Relaxed structures: I-42d ZnGeAs2(110) on Cmcm Sr2Ta2O7(010)

1 cell of ZnGeAs2(110) on 2 of Sr2Ta2O7(010), with [1-1-1] along [10-1]; the film is strained by +1.9% and −1.1% in the plane and −0.5% along its normal. The learned potential PET-MAD placed the film on the substrate, for up to three pairs of terminations. DFT then relaxed up to 6 Å on each side of the interface, with the rest of the substrate held and the rest of the film rigid, and the same atoms of each slab alone.

The interface (24 As, 12 Ge, 56 O, 16 Sr, 16 Ta and 12 Zn atoms), relaxed in r2SCAN+rVV10:
136
Lattice="3.9549 5.6893 0 -3.9549 5.6893 0 0 0 64" pbc="T T F"
O -1.976 2.858 7.464
O 1.979 2.858 7.464
O -1.977 5.657 7.476
O 1.978 5.657 7.476
Sr 0 4.257 7.97
Sr 0 9.946 7.97
Ta -1.976 7.107 8.583
Ta 1.979 7.107 8.583
O 0 1.422 8.946
O 0 7.112 8.946
O -1.978 5.72 10.313
O 1.977 5.72 10.313
O -1.98 8.513 10.305
O 1.975 8.513 10.305
Sr 0.005 1.424 11.55
Ta -1.973 4.268 11.537
Ta 1.982 4.268 11.537
Sr 0.005 7.113 11.55
O 0 4.267 11.746
O 0 9.956 11.746
O -1.977 2.845 13.027
O 1.977 2.845 13.027
O -1.977 5.689 13.027
O 1.977 5.689 13.027
O 0 1.422 14.309
O 0 7.112 14.309
Sr 0 4.267 14.482
Ta -1.977 7.112 14.524
Ta 1.977 7.112 14.524
Sr 0 9.956 14.482
O -1.977 2.893 15.732
O 1.977 2.893 15.732
O -1.977 5.641 15.732
O 1.977 5.641 15.732
O 0 4.267 17.092
O 0 9.956 17.092
Ta -1.977 4.267 17.378
Ta 1.977 4.267 17.378
O -1.977 2.907 18.649
O 1.977 2.907 18.649
O -1.977 5.627 18.649
O 1.977 5.627 18.649
Sr 0 1.422 18.815
Sr 0 7.112 18.815
Sr -1.977 4.267 20.831
Sr 1.977 4.267 20.831
O 0 0.062 20.997
O 0 2.783 20.997
O 0 5.751 20.997
O 0 8.472 20.997
Ta 0 1.422 22.269
Ta 0 7.112 22.269
O -1.977 7.112 22.555
O 1.977 7.112 22.555
O 0 0.048 23.915
O 0 2.796 23.915
O 0 5.737 23.915
O 0 8.486 23.915
Ta 0 4.267 25.123
Ta 0 9.956 25.123
Sr -1.977 7.112 25.165
Sr 1.977 7.112 25.165
O -1.977 4.267 25.338
O 1.977 4.267 25.338
O 0 0 26.62
O 0 2.845 26.62
O 0 5.689 26.62
O 0 8.534 26.62
O -1.978 7.101 27.903
O 1.977 7.07 27.927
Sr 1.981 4.26 28.044
Ta 0.002 1.402 28.122
Sr -1.981 4.276 28.071
Ta -0.003 7.095 28.131
O -0.021 3.023 29.17
O 0.02 8.705 29.168
O 0.027 0.064 29.451
O -0.028 5.765 29.477
O 1.967 4.319 30.641
O -1.967 4.22 30.777
Ta 0.026 4.023 30.972
Ta -0.024 9.726 30.994
O 0.101 2.405 31.742
O -0.099 8.097 31.772
Sr 1.984 6.782 31.922
Sr -1.988 6.614 32.28
O -0.083 10.918 32.447
O 0.087 5.146 32.581
As -1.992 3.114 34.268
As 1.994 3.164 34.42
Ge -0.057 4.42 34.462
Zn 0.054 10.212 34.541
As -0.029 0.463 36.345
As 0.029 6.115 36.253
Ge -1.968 7.52 36.416
Zn 1.963 7.617 36.352
Zn 0.007 4.711 38.293
Ge -0.004 10.387 38.326
As -1.978 3.279 38.354
As 1.978 3.274 38.372
As 0.005 0.417 40.321
As -0.003 6.114 40.324
Zn -1.979 7.54 40.321
Ge 1.981 7.532 40.323
As -1.978 3.267 42.31
As 1.983 3.262 42.313
Ge 0.004 4.688 42.309
Zn 0.001 10.382 42.314
As -0.003 0.424 44.303
As 0.005 6.106 44.301
Ge -1.974 7.532 44.303
Zn 1.976 7.54 44.3
As -1.972 3.262 46.293
As 1.977 3.267 46.29
Zn 0.001 4.692 46.294
Ge 0.005 10.377 46.288
As 0.005 0.417 48.28
As -0.003 6.114 48.282
Zn -1.979 7.54 48.279
Ge 1.981 7.532 48.282
As -1.978 3.267 50.269
As 1.983 3.262 50.272
Ge 0.004 4.688 50.268
Zn 0.001 10.382 50.273
Zn 1.991 7.529 52.244
As 0 0.396 52.253
As 0.001 6.103 52.281
Ge -1.988 7.533 52.255
As 1.958 3.28 54.234
As -1.919 3.272 54.251
Ge 0.026 10.345 54.266
Zn 0.021 4.783 54.383
Zn -1.902 7.147 55.808
Ge 1.882 7.099 55.772
As -0.039 0.249 56.345
As 0.034 5.953 56.581

The strained slab of I-42d ZnGeAs2(110) alone (24 As, 12 Ge and 12 Zn atoms), relaxed in r2SCAN+rVV10:
48
Lattice="3.9549 5.6893 0 -3.9549 5.6893 0 0 0 35.84" pbc="T T F"
As -1.944 3.097 6.625
As 1.934 3.077 6.888
Ge -0.106 4.253 7.447
Zn 0.07 9.951 7.429
Zn 2.019 7.625 8.839
As -0.017 0.412 8.983
As 0.061 6.12 8.954
Ge -1.963 7.487 8.959
As -1.984 3.25 10.938
As 1.979 3.226 10.956
Zn 0.018 4.668 10.968
Ge -0.015 10.365 10.969
As 0.003 0.404 12.944
As -0.004 6.101 12.947
Zn -1.981 7.527 12.944
Ge 1.979 7.519 12.946
As 1.982 3.249 14.936
As -1.98 3.255 14.933
Ge 0.003 4.676 14.932
Zn 0 10.369 14.937
As -0.004 0.412 16.926
As 0.003 6.094 16.924
Ge -1.976 7.519 16.926
Zn 1.974 7.527 16.923
As -1.973 3.249 18.916
As 1.975 3.255 18.913
Zn 0 4.68 18.916
Ge 0.003 10.365 18.911
As 0.003 0.404 20.903
As -0.004 6.101 20.905
Zn -1.981 7.527 20.902
Ge 1.979 7.519 20.905
As 1.982 3.249 22.895
As -1.98 3.255 22.892
Ge 0.003 4.676 22.891
Zn 0 10.369 22.896
As -0.001 0.383 24.876
As 0 6.091 24.904
Ge -1.99 7.521 24.878
Zn 1.99 7.516 24.866
As -1.921 3.259 26.874
As 1.957 3.267 26.857
Ge 0.024 10.333 26.889
Zn 0.019 4.77 27.005
Zn -1.904 7.135 28.431
Ge 1.88 7.086 28.394
As -0.04 0.236 28.968
As 0.032 5.941 29.204
